Relaxed structures: Pnma Pd3B(010) on Pbca ZnAs(001)

3 cells of Pd3B(010) on 2 of ZnAs(001), with [100] along [100]; the film is strained by +3.4% and −0.9% in the plane and −0.9% along its normal. The learned potential PET-MAD placed the film on the substrate, for up to three pairs of terminations. DFT then relaxed up to 6 Å on each side of the interface, with the rest of the substrate held and the rest of the film rigid, and the same atoms of each slab alone.

The interface (48 As, 24 B, 72 Pd and 48 Zn atoms), relaxed in r2SCAN+rVV10:
192
Lattice="5.6609 0 0 0 14.4295 0 0 0 50.4" pbc="T T F"
As 4.888 0.39 7.221
As 3.6 4 7.219
As 4.888 7.605 7.221
As 3.6 11.214 7.219
Zn 5.591 2.583 7.773
Zn 2.894 6.191 7.769
Zn 5.591 9.798 7.773
Zn 2.894 13.406 7.769
As 2.081 3.061 8.879
As 0.744 6.665 8.88
As 2.081 10.275 8.879
As 0.744 13.88 8.88
Zn 3.305 1.008 9.184
Zn 5.172 4.617 9.181
Zn 3.305 8.223 9.184
Zn 5.172 11.832 9.181
Zn 0.276 0.868 10.858
Zn 2.555 4.474 10.86
Zn 0.276 8.082 10.858
Zn 2.555 11.688 10.86
As 4.864 3.087 11.123
As 3.627 6.692 11.124
As 4.864 10.302 11.123
As 3.627 13.906 11.124
As 2.053 0.534 12.637
As 0.777 4.141 12.637
As 2.053 7.749 12.637
As 0.777 11.356 12.637
Zn 3.051 2.771 12.877
Zn 5.441 6.379 12.877
Zn 3.051 9.986 12.877
Zn 5.441 13.593 12.877
Zn 0.22 2.771 14.633
Zn 2.61 6.379 14.633
Zn 0.22 9.986 14.633
Zn 2.61 13.593 14.633
As 4.884 0.534 14.873
As 3.608 4.141 14.873
As 4.884 7.749 14.873
As 3.608 11.356 14.873
As 2.053 3.074 16.402
As 0.777 6.681 16.402
As 2.053 10.288 16.402
As 0.777 13.896 16.402
Zn 3.051 0.836 16.642
Zn 5.441 4.444 16.642
Zn 3.051 8.051 16.642
Zn 5.441 11.658 16.642
Zn 0.22 0.836 18.398
Zn 2.61 4.444 18.398
Zn 0.22 8.051 18.398
Zn 2.61 11.658 18.398
As 4.884 3.074 18.638
As 3.608 6.681 18.638
As 4.884 10.288 18.638
As 3.608 13.896 18.638
As 2.053 0.534 20.168
As 0.777 4.141 20.168
As 2.053 7.749 20.168
As 0.777 11.356 20.168
Zn 3.051 2.771 20.408
Zn 5.441 6.379 20.408
Zn 3.051 9.986 20.408
Zn 5.441 13.593 20.408
Zn 0.22 2.771 22.164
Zn 2.61 6.379 22.164
Zn 0.22 9.986 22.164
Zn 2.61 13.593 22.164
As 4.884 0.534 22.404
As 3.608 4.141 22.404
As 4.884 7.749 22.404
As 3.608 11.356 22.404
As 2.036 3.068 23.927
As 2.052 10.28 23.878
As 0.782 13.895 23.928
As 0.741 6.672 23.952
Zn 3.018 0.848 24.146
Zn 2.987 8.069 24.143
Zn 5.439 4.42 24.231
Zn 5.493 11.648 24.158
Zn 2.905 4.477 25.77
Zn 2.869 11.602 25.763
Zn 0.131 0.825 25.921
Zn 0.136 7.814 26.087
As 5.049 10.179 26.122
As 3.465 6.835 26.192
As 3.661 13.906 26.221
As 4.876 3.062 26.446
As 0.894 4.661 27.208
As 2.023 0.809 27.519
As 1.151 11.244 27.459
Zn 5.562 13.226 27.834
As 1.823 7.562 27.999
Zn 4.929 6.584 28.248
Zn 3.866 11.092 28.185
Zn 2.924 2.952 28.251
Pd 3.438 13.677 29.137
Pd 5.055 4.25 29.262
Pd 2.147 5.191 29.318
Pd 1.988 9.728 29.267
Pd 4.839 8.993 29.359
Pd 0.795 0.268 29.534
Pd 4.034 1.832 30.52
Pd 1.263 12.194 30.5
Pd 1.378 2.807 30.556
Pd 4.153 11.338 30.648
B 3.32 3.854 30.665
Pd 4.136 6.563 30.684
Pd 1.282 7.476 30.679
B 0.442 5.535 30.802
B 3.297 8.546 30.776
B 0.417 10.28 30.779
B 3.099 13.117 31.091
B 0.232 1.179 31.221
Pd 4.923 13.864 31.849
Pd 2.098 0.264 31.988
Pd 4.925 4.222 32.003
Pd 2.12 5.015 32.047
Pd 2.099 9.819 32.02
Pd 4.936 9.059 32.071
Pd 0.096 1.857 33.134
Pd 2.924 2.605 33.095
Pd 0.095 6.657 33.101
Pd 2.933 7.412 33.095
Pd 0.121 11.524 33.072
Pd 2.963 12.251 33.087
Pd 3.711 0.265 34.438
B 1.735 1.377 34.436
B 4.582 3.132 34.44
Pd 0.887 4.208 34.437
Pd 3.711 5.075 34.438
B 1.735 6.187 34.436
B 4.582 7.942 34.44
Pd 0.887 9.018 34.437
Pd 3.711 9.885 34.438
B 1.735 10.996 34.436
B 4.582 12.752 34.44
Pd 0.887 13.828 34.437
Pd 0.113 1.87 35.786
Pd 2.954 2.576 35.789
Pd 0.113 6.68 35.786
Pd 2.954 7.386 35.789
Pd 0.113 11.49 35.786
Pd 2.954 12.196 35.789
Pd 2.116 0.172 36.859
Pd 4.936 4.278 36.856
Pd 2.116 4.982 36.859
Pd 4.936 9.088 36.856
Pd 2.116 9.792 36.859
Pd 4.936 13.898 36.856
B 0.493 0.665 38.209
Pd 4.176 1.782 38.207
Pd 1.34 2.644 38.207
B 3.309 3.725 38.208
B 0.493 5.475 38.209
Pd 4.176 6.592 38.207
Pd 1.34 7.454 38.207
B 3.309 8.535 38.208
B 0.493 10.285 38.209
Pd 4.176 11.402 38.207
Pd 1.34 12.264 38.207
B 3.309 13.345 38.208
Pd 2.099 0.134 39.567
Pd 4.925 4.278 39.563
Pd 2.099 4.943 39.567
Pd 4.925 9.088 39.563
Pd 2.099 9.753 39.567
Pd 4.925 13.898 39.563
Pd 0.129 1.878 40.574
Pd 2.961 2.53 40.576
Pd 0.129 6.688 40.574
Pd 2.961 7.34 40.576
Pd 0.129 11.498 40.574
Pd 2.961 12.149 40.576
B 1.726 1.333 41.925
B 4.555 3.066 41.929
B 1.726 6.143 41.925
B 4.555 7.876 41.929
B 1.726 10.953 41.925
B 4.555 12.686 41.929
Pd 3.717 0.178 42.021
Pd 0.887 4.225 42.019
Pd 3.717 4.988 42.021
Pd 0.887 9.034 42.019
Pd 3.717 9.797 42.021
Pd 0.887 13.844 42.019
Pd 0.009 1.86 43.226
Pd 2.838 2.541 43.227
Pd 0.009 6.67 43.226
Pd 2.838 7.35 43.227
Pd 0.009 11.48 43.226
Pd 2.838 12.16 43.227

The strained slab of Pnma Pd3B(010) alone (24 B and 72 Pd atoms), relaxed in r2SCAN+rVV10:
96
Lattice="5.6609 0 0 0 14.4295 0 0 0 26.88" pbc="T T F"
Pd 5 4.348 6.505
Pd 2.166 5.102 6.506
Pd 4.998 9.008 6.505
Pd 2.172 9.76 6.505
Pd 0.44 0.087 6.571
Pd 3.271 14.02 6.573
Pd 4.163 11.322 7.748
Pd 4.062 1.92 7.75
Pd 1.332 2.788 7.752
B 3.318 3.894 7.788
B 0.475 5.527 7.823
Pd 4.143 6.643 7.813
Pd 1.313 7.467 7.816
B 3.306 8.583 7.824
B 0.489 10.215 7.787
Pd 1.232 12.19 7.751
B 0.295 1.076 8.246
B 3.124 13.032 8.249
Pd 2.083 0.26 9.075
Pd 4.914 13.85 9.073
Pd 4.916 4.293 9.181
Pd 2.089 5.025 9.188
Pd 4.919 9.086 9.187
Pd 2.086 9.817 9.182
Pd 0.083 1.855 10.236
Pd 2.909 2.608 10.234
Pd 0.076 6.688 10.236
Pd 2.912 7.421 10.239
Pd 0.075 11.5 10.231
Pd 2.922 12.252 10.239
Pd 3.687 0.268 11.573
B 1.712 1.38 11.572
B 4.559 3.135 11.575
Pd 0.864 4.211 11.572
Pd 3.687 5.078 11.573
B 1.712 6.19 11.572
B 4.559 7.945 11.575
Pd 0.864 9.021 11.572
Pd 3.687 9.888 11.573
B 1.712 11 11.572
B 4.559 12.755 11.575
Pd 0.864 13.831 11.572
Pd 0.09 1.873 12.922
Pd 2.931 2.579 12.925
Pd 0.09 6.683 12.922
Pd 2.931 7.389 12.925
Pd 0.09 11.493 12.922
Pd 2.931 12.199 12.925
Pd 2.092 0.175 13.995
Pd 4.913 4.281 13.992
Pd 2.092 4.985 13.995
Pd 4.913 9.091 13.992
Pd 2.092 9.795 13.995
Pd 4.913 13.901 13.992
B 0.47 0.669 15.344
Pd 4.153 1.785 15.343
Pd 1.317 2.647 15.343
B 3.286 3.729 15.344
B 0.47 5.478 15.344
Pd 4.153 6.595 15.343
Pd 1.317 7.457 15.343
B 3.286 8.539 15.344
B 0.47 10.288 15.344
Pd 4.153 11.405 15.343
Pd 1.317 12.267 15.343
B 3.286 13.348 15.344
Pd 2.076 0.137 16.703
Pd 4.902 4.281 16.699
Pd 2.076 4.947 16.703
Pd 4.902 9.091 16.699
Pd 2.076 9.757 16.703
Pd 4.902 13.901 16.699
Pd 0.106 1.881 17.71
Pd 2.938 2.533 17.712
Pd 0.106 6.691 17.71
Pd 2.938 7.343 17.712
Pd 0.106 11.501 17.71
Pd 2.938 12.153 17.712
B 1.703 1.336 19.061
B 4.532 3.069 19.065
B 1.703 6.146 19.061
B 4.532 7.879 19.065
B 1.703 10.956 19.061
B 4.532 12.689 19.065
Pd 3.694 0.181 19.157
Pd 0.864 4.228 19.155
Pd 3.694 4.991 19.157
Pd 0.864 9.038 19.155
Pd 3.694 9.801 19.157
Pd 0.864 13.848 19.155
Pd 5.647 1.863 20.361
Pd 2.815 2.544 20.363
Pd 5.647 6.673 20.361
Pd 2.815 7.354 20.363
Pd 5.647 11.483 20.361
Pd 2.815 12.164 20.363
